Relaxed crystal structures

BiAu2SbTe2 (Cc), relaxed in r2SCAN+rVV10:
{"group": "Cc", "cell": {"a": 12.143, "b": 4.552, "c": 12.565, "beta": 106.28}, "sites": [["Au", "4a", 0.129, 0.2617, 0.129], ["Au", "4a", 0.8671, 0.7122, 0.8731], ["Sb", "4a", 0.4713, 0.2002, 0.0935], ["Bi", "4a", 0.5297, 0.7533, 0.9004], ["Te", "4a", 0.301, 0.8449, 0.1469], ["Te", "4a", 0.7008, 0.1538, 0.854]]}

AuSbTe (P-1), relaxed in r2SCAN+rVV10:
{"group": "P-1", "cell": {"a": 6.426, "b": 4.49, "c": 6.423, "alpha": 105.29, "beta": 99.65, "gamma": 108.2}, "sites": [["Au", "2i", 0.2533, 0.4805, 0.2519], ["Sb", "2i", 0.9329, 0.7467, 0.195], ["Te", "2i", 0.5997, 0.2412, 0.2878]]}

AuSbTe (P212121), relaxed in r2SCAN+rVV10:
{"group": "P2_12_12_1", "cell": {"a": 6.289, "b": 6.501, "c": 8.298}, "sites": [["Au", "4a", 0.0082, -0.0046, 0.0145], ["Sb", "4a", 0.1181, 0.1244, 0.3872], ["Te", "4a", 0.8884, 0.8764, 0.6038]]}
